Relaxed surfaces of Na7Cd2 (P-3m1)

Miller indices refer to the conventional cell with roughly a = 5.4 Å, c = 9.9 Å. A slab's termination, or an adsorbate's site, needn't be the most stable one. Unless it was free, the lattice is the bulk crystal's, which may come from another functional.

A (10-10) slab (12 Cd and 42 Na atoms), relaxed in r2SCAN+rVV10 with the first 24 atoms held:
54
Lattice="10.0716 0 0 0 11.0366 0 0 0 29.1569" pbc="T T F"
Na 0 2.759 12.189
Na 3.222 2.759 12.189
Na 6.85 2.759 12.189
Na 0 8.277 12.189
Na 3.222 8.277 12.189
Na 6.85 8.277 12.189
Na 1.096 0 13.782
Na 4.459 0 13.782
Cd 7.804 0 13.782
Na 1.096 5.518 13.782
Na 4.459 5.518 13.782
Cd 7.804 5.518 13.782
Cd 2.268 2.759 15.375
Na 5.612 2.759 15.375
Na 8.975 2.759 15.375
Cd 2.268 8.277 15.375
Na 5.612 8.277 15.375
Na 8.975 8.277 15.375
Na 0 0 16.968
Na 3.222 0 16.968
Na 6.85 0 16.968
Na 0 5.518 16.968
Na 3.222 5.518 16.968
Na 6.85 5.518 16.968
Na 7.624 5.507 7.411
Na 7.714 0.017 7.469
Na 1.637 5.529 7.592
Na 4.465 3.152 8.747
Na 4.459 7.883 8.747
Na 0.863 2.209 8.811
Na 0.868 8.84 8.809
Cd 7.749 2.793 9.267
Cd 7.748 8.251 9.268
Na 5.425 0 10.258
Na 9.39 5.521 10.384
Cd 2.621 5.522 10.619
Na 5.993 5.519 10.601
Na 8.875 0.001 10.686
Cd 2.195 0.003 10.821
Cd 7.877 8.275 18.336
Cd 7.45 2.755 18.538
Na 1.197 8.276 18.471
Na 4.079 2.758 18.556
Na 0.681 2.757 18.773
Na 4.647 8.278 18.899
Cd 2.324 0.027 19.889
Cd 2.322 5.484 19.89
Na 9.209 6.069 20.346
Na 9.204 10.474 20.347
Na 5.612 0.394 20.41
Na 5.606 5.126 20.41
Na 8.435 2.748 21.565
Na 2.448 2.77 21.746
Na 2.358 8.26 21.688

A (01-11) slab (12 Cd and 42 Na atoms), relaxed in r2SCAN+rVV10 with the first 20 atoms held:
54
Lattice="11.0366 0 0 -2.7591 11.1479 0 0 0 27.7727" pbc="T T F"
Na 2.759 2.049 11.728
Na 8.277 2.049 11.728
Na 2.759 8.485 12.2
Na 8.277 8.485 12.2
Na 0 3.722 12.697
Na 5.518 3.722 12.697
Na 0 10.286 13.109
Na 5.518 10.286 13.109
Cd 2.759 5.463 13.634
Cd 8.277 5.463 13.634
Cd 0 0.683 14.139
Cd 5.518 0.683 14.139
Na 0 7.008 14.664
Na 5.518 7.008 14.664
Na 2.759 2.424 15.076
Na 8.277 2.424 15.076
Na 2.759 8.809 15.573
Na 8.277 8.809 15.573
Na 0 4.097 16.045
Na 5.518 4.097 16.045
Na 0.017 5.481 7.544
Na 0.011 0.42 7.685
Na 5.46 5.857 7.662
Na 7.911 1.818 8.299
Na 3.112 1.868 8.294
Na 2.68 8.667 8.574
Na 8.337 8.267 8.681
Cd -0.009 3.124 9.578
Cd 5.511 3.459 9.693
Cd 5.603 9.849 9.891
Cd -0.117 9.97 9.917
Na 8.34 4.941 10.117
Na 2.693 5.004 10.107
Na 5.522 0.359 10.67
Na -0.03 0.307 10.916
Na 0.003 6.838 10.995
Na 5.518 6.757 11.064
Na 0 10.537 16.708
Na 5.515 10.456 16.777
Na 8.307 5.839 16.857
Na 2.755 5.787 17.103
Na 5.584 1.142 17.666
Na -0.062 1.205 17.655
Cd 5.635 7.324 17.856
Cd -0.085 7.445 17.881
Cd 2.767 2.687 18.08
Cd 8.286 3.022 18.195
Na 8.218 9.027 19.092
Na 2.839 8.627 19.199
Na 0.367 4.328 19.474
Na 5.166 4.278 19.479
Na 2.818 0.289 20.11
Na 8.267 5.726 20.088
Na 8.261 0.665 20.229

A (10-11) slab (6 Cd and 21 Na atoms), relaxed in r2SCAN+rVV10 with the first 9 atoms held:
27
Lattice="5.5183 0 0 2.7591 11.1479 0 0 0 27.2448" pbc="T T F"
Na 2.759 9.407 11.728
Na 5.518 6.743 12.227
Na 2.759 4.14 12.755
Na 5.518 1.297 13.169
Cd 5.518 9.782 13.669
Na 2.759 7.051 14.136
Cd 5.518 4.319 14.603
Na 2.759 1.656 15.103
Na 2.759 9.961 15.517
Na 2.752 0.251 7.499
Na 2.757 8.736 7.929
Na 5.518 6.149 8.35
Na 2.761 3.594 8.63
Cd 5.509 0.602 9.417
Na 5.518 9.081 9.979
Cd 2.76 6.402 10.334
Na 5.52 3.668 10.723
Na 2.755 0.979 11.133
Na 5.521 7.094 16.15
Na 5.521 2.169 16.972
Na 2.762 4.806 17.097
Na 5.519 10.146 17.472
Cd 2.765 8.003 17.867
Cd 2.766 1.924 18.684
Na 5.525 7.401 19.599
Na 2.761 10.931 19.565
Na 5.521 3.58 19.904

A (10-12) slab (6 Cd and 21 Na atoms), relaxed in r2SCAN+rVV10 with the first 9 atoms held:
27
Lattice="5.5183 0 0 0 13.885 0 0 0 24.814" pbc="T T F"
Na 2.759 10.595 10.876
Cd 0 13.337 11.282
Na 2.759 2.138 11.635
Na 0 4.968 12.125
Na 2.759 7.607 12.433
Na 0 10.294 12.787
Na 2.759 12.932 13.094
Na 0 1.878 13.584
Cd 2.759 4.564 13.938
Na 0 1.561 6.629
Na 0 5.255 7.997
Cd 2.759 2.914 8.189
Na 2.759 8.176 8.457
Na 0 10.976 8.866
Na 2.759 13.667 9.072
Na 0 2.241 9.75
Na 2.759 5.297 10.221
Cd 0 7.857 10.449
Na 0 7.404 14.262
Cd 2.759 10.045 14.742
Na 0 12.476 14.899
Na 2.759 2.044 15.857
Na 0 4.323 16.015
Na 2.759 7.002 16.252
Cd 0 0.916 16.82
Na 0 9.727 16.76
Na 2.759 12.576 17.077

A (20-23) slab (12 Cd and 42 Na atoms), relaxed in r2SCAN+rVV10:
54
Lattice="5.5183 0 0 2.7591 24.7244 0 0 0 24.7105" pbc="T T F"
Na 2.761 6.156 7.007
Na 2.758 10.167 7.03
Na 5.52 2.531 7.149
Na 5.515 19.24 7.214
Na 2.76 -0.001 7.433
Na 2.762 16.145 7.361
Na 2.756 22.038 7.369
Cd 5.521 8.157 7.863
Cd 5.521 13.955 8.046
Cd 5.52 0.051 9.35
Na 2.76 3.005 9.344
Na 2.76 13.122 9.318
Cd 2.757 19.186 9.282
Na 5.525 16.754 9.43
Na 5.512 21.881 9.396
Na 5.522 5.49 9.518
Na 5.517 10.888 9.505
Na 2.762 8.13 9.709
Na 5.518 24.693 11.167
Na 2.763 16.415 11.312
Na 5.516 19.307 11.28
Na 2.754 22.035 11.258
Na 5.519 2.685 11.384
Na 5.519 13.815 11.384
Cd 2.766 5.374 11.592
Na 5.521 8.174 11.629
Cd 2.753 10.8 11.592
Cd 5.525 16.588 13.118
Na 2.756 19.214 13.082
Cd 5.511 22.013 13.119
Na 2.758 13.573 13.327
Na 2.759 24.703 13.326
Na 2.761 8.081 13.43
Na 5.514 10.972 13.399
Na 2.759 2.694 13.544
Na 5.524 5.353 13.453
Na 5.516 19.257 15.001
Na 2.761 16.5 15.205
Na 2.756 21.898 15.192
Na 2.766 5.507 15.315
Na 2.753 10.634 15.28
Cd 5.517 2.612 15.361
Cd 5.52 8.202 15.429
Na 5.517 14.266 15.392
Na 5.517 24.382 15.366
Cd 2.757 13.433 16.664
Cd 2.757 19.23 16.848
Na 2.758 2.664 17.278
Na 5.522 5.35 17.341
Na 5.516 11.243 17.349
Na 2.762 8.147 17.497
Na 5.516 0.133 17.562
Na 5.52 17.221 17.68
Na 5.516 21.231 17.704

A (11-21) slab (8 Cd and 28 Na atoms), relaxed in r2SCAN+rVV10 with the first 14 atoms held:
36
Lattice="9.558 0 0 4.779 10.4427 0 0 0 25.1374" pbc="T T F"
Na 4.779 5.877 10.703
Cd 7.965 6.798 10.955
Na 11.151 7.927 11.264
Na 4.779 8.985 11.554
Na 7.965 10.042 11.844
Cd 6.372 0.729 12.153
Na 9.558 1.649 12.405
Na 3.186 2.843 12.732
Na 6.372 3.955 13.037
Na 9.558 5.148 13.364
Cd 3.186 6.069 13.616
Na 6.372 7.198 13.925
Na 9.558 8.256 14.215
Na 12.744 9.313 14.505
Na 1.361 2.514 7.093
Na 4.355 5.021 7.3
Na 9.417 6.195 7.847
Na 6.09 8.444 8.449
Cd 12.428 7.483 8.594
Na 9.429 9.46 8.788
Na 8.018 0.287 9.041
Na 4.595 2.253 9.673
Cd 1.54 1.162 9.788
Na 7.872 3.667 9.872
Na 11.237 4.535 10.145
Cd 6.264 10.327 14.844
Na 4.505 0.944 15.244
Na 7.706 2.131 15.545
Na 1.461 3.07 15.736
Cd 7.94 5.441 15.978
Na 4.813 4.405 16.093
Na 11.012 6.408 16.682
Na 4.765 7.647 16.873
Cd 11.314 9.649 17.098
Na 8.1 8.653 17.242
Na 9.629 0.44 17.783

A (20-21) slab (10 Cd and 35 Na atoms), relaxed in r2SCAN+rVV10 with the first 17 atoms held:
45
Lattice="5.5183 0 0 2.7591 20.7024 0 0 0 26.1903" pbc="T T F"
Cd 5.518 1.471 11.033
Na 5.518 16.464 11.316
Na 2.759 10.499 11.538
Na 5.518 4.725 11.805
Na 5.518 19.599 12.06
Na 2.759 13.771 12.314
Na 5.518 7.997 12.582
Na 2.759 2.032 12.804
Cd 2.759 17.025 13.086
Cd 5.518 11.27 13.358
Na 2.759 5.561 13.641
Na 2.759 20.298 13.863
Na 5.518 14.525 14.13
Na 2.759 8.696 14.385
Na 5.518 2.868 14.639
Na 5.518 17.797 14.907
Na 2.759 11.831 15.129
Na 2.769 19.184 7.106
Na 5.523 12.481 7.174
Na 2.76 9.185 7.878
Na 5.522 2.582 8.033
Cd 5.531 18.049 8.655
Na 2.764 15.587 8.759
Na 5.517 6.583 8.91
Cd 2.765 12.275 9.001
Na 2.764 0.539 9.127
Na 2.761 4.124 9.824
Na 5.519 9.944 9.776
Na 2.763 18.851 10.336
Na 5.521 13.132 10.484
Cd 2.756 7.301 10.767
Cd 5.52 6.116 15.376
Cd 2.761 0.28 15.661
Na 2.757 15.142 15.993
Na 5.51 9.31 16.387
Na 2.757 3.443 16.602
Na 2.758 18.344 16.67
Na 2.757 7.019 17.28
Na 5.519 1.001 17.51
Cd 5.512 16.071 17.476
Na 5.517 12.784 17.665
Cd 2.74 10.372 17.751
Na 5.516 4.929 18.337
Na 5.518 19.161 18.543
Na 2.754 15.845 19.281

A (10-13) slab (16 Cd and 56 Na atoms), relaxed in r2SCAN+rVV10 with the first 30 atoms held:
72
Lattice="11.0366 0 0 2.7591 17.521 0 0 0 25.8084" pbc="T T F"
Na 2.759 4.53 11.087
Na 8.277 4.53 11.087
Na 5.518 10.373 11.091
Na 11.037 10.373 11.091
Cd 2.759 16.217 11.097
Cd 8.277 16.217 11.097
Na 2.759 1.26 11.975
Na 8.277 1.26 11.975
Cd 5.518 7.093 11.964
Cd 11.037 7.093 11.964
Na 2.759 12.937 11.97
Na 8.277 12.937 11.97
Na 5.518 15.463 12.794
Na 11.037 15.463 12.794
Na 2.759 9.7 12.904
Na 8.277 9.7 12.904
Na 5.518 3.937 13.015
Na 11.037 3.937 13.015
Na 5.518 0.619 13.834
Na 11.037 0.619 13.834
Na 2.759 6.463 13.838
Na 8.277 6.463 13.838
Cd 5.518 12.307 13.844
Cd 11.037 12.307 13.844
Cd 2.759 3.183 14.712
Cd 8.277 3.183 14.712
Na 5.518 9.027 14.717
Na 11.037 9.027 14.717
Na 2.759 14.87 14.722
Na 8.277 14.87 14.722
Na 11.046 1.435 7.002
Na 5.522 11.963 7.354
Na 11.029 11.954 7.354
Na 5.526 8.714 8.274
Na 11.026 8.71 8.277
Na 2.763 14.395 8.296
Na 8.271 14.388 8.346
Cd 2.592 2.616 8.706
Cd 8.426 2.618 8.717
Na 11.035 4.972 8.945
Na 5.524 4.986 9.022
Na 5.431 16.854 9.055
Na 11.121 16.854 9.074
Cd 2.761 11.088 9.262
Cd 8.267 11.083 9.265
Na 5.511 1.545 9.619
Na 11.034 1.699 10.206
Na 2.763 7.808 10.156
Na 8.274 7.8 10.163
Na 5.505 13.545 10.239
Na 11.047 13.542 10.235
Na 8.28 0.18 15.602
Na 5.531 5.855 15.57
Na 11.026 5.858 15.573
Na 2.763 11.6 15.646
Na 8.273 11.592 15.653
Na 2.767 0.334 16.189
Cd 2.769 8.317 16.543
Cd 8.276 8.312 16.546
Na 10.952 2.546 16.735
Na 5.606 2.546 16.753
Na 5.512 14.414 16.786
Na 11.038 14.428 16.863
Cd 8.445 16.784 17.103
Cd 13.647 16.782 17.092
Na 2.765 5.012 17.462
Na 8.273 5.005 17.513
Na 5.51 10.686 17.534
Na 11.047 10.69 17.531
Na 5.515 7.437 18.455
Na 11.044 7.446 18.455
Na 8.268 0.444 18.806

A (12-33) slab (14 Cd and 49 Na atoms), relaxed in r2SCAN+rVV10 with the first 27 atoms held:
63
Lattice="11.4843 0 0 1.3258 14.5397 0 0 0 24.4921" pbc="T T F"
Na 10.523 3.229 10.645
Cd 3.314 8.075 10.641
Na 8.659 9.682 10.591
Na 7.573 12.923 10.647
Na 0 0 10.655
Na 5.237 1.617 10.663
Na 4.151 4.857 10.719
Cd 9.496 6.464 10.669
Na 2.287 11.31 10.666
Na 8.659 0.258 12.182
Na 7.573 3.498 12.238
Na 1.326 5.115 12.246
Na 11.849 8.344 12.235
Cd 4.64 13.19 12.232
Na 2.287 1.886 12.257
Na 6.562 6.732 12.254
Na 5.477 9.972 12.31
Cd 10.821 11.579 12.26
Cd 4.64 3.766 13.823
Na 9.984 5.373 13.773
Na 3.613 7.001 13.847
Na 8.899 8.613 13.829
Na 2.652 10.23 13.837
Na 7.888 11.847 13.845
Na 1.69 13.459 13.826
Na 5.477 0.548 13.901
Cd 10.821 2.155 13.851
Na 7.766 13.878 7.17
Na 10.929 4.296 7.307
Na 10.922 0.888 7.433
Na 3.436 5.598 7.426
Na 2.928 9.227 7.445
Na 5 2.546 7.468
Na 9.2 7.616 7.468
Cd 8.135 10.733 7.875
Cd 1.968 12.393 7.891
Na 2.83 0.032 8.824
Na 7.57 4.554 8.841
Na 11.438 9.762 8.861
Na 5.15 11.336 8.915
Na 6.072 7.912 8.956
Na 10.452 12.827 9.01
Cd 1.941 3.125 9.142
Cd 8.08 1.391 9.203
Na 0.882 6.464 9.294
Na 1.769 3.766 15.199
Cd 6.056 8.84 15.289
Cd 0.71 7.105 15.35
Na 8.064 2.318 15.536
Na 5.01 11.943 15.482
Na 2.698 0.468 15.631
Na 10.312 13.434 15.577
Na 6.566 5.676 15.651
Na 11.306 10.198 15.668
Cd 2.009 12.377 16.601
Cd 7.327 14.037 16.617
Na 11.208 1.003 17.047
Na 4.936 2.614 17.024
Na 9.136 7.684 17.024
Na 10.7 4.632 17.066
Na 3.214 9.342 17.059
Na 3.207 5.934 17.186
Na 7.696 10.891 17.322
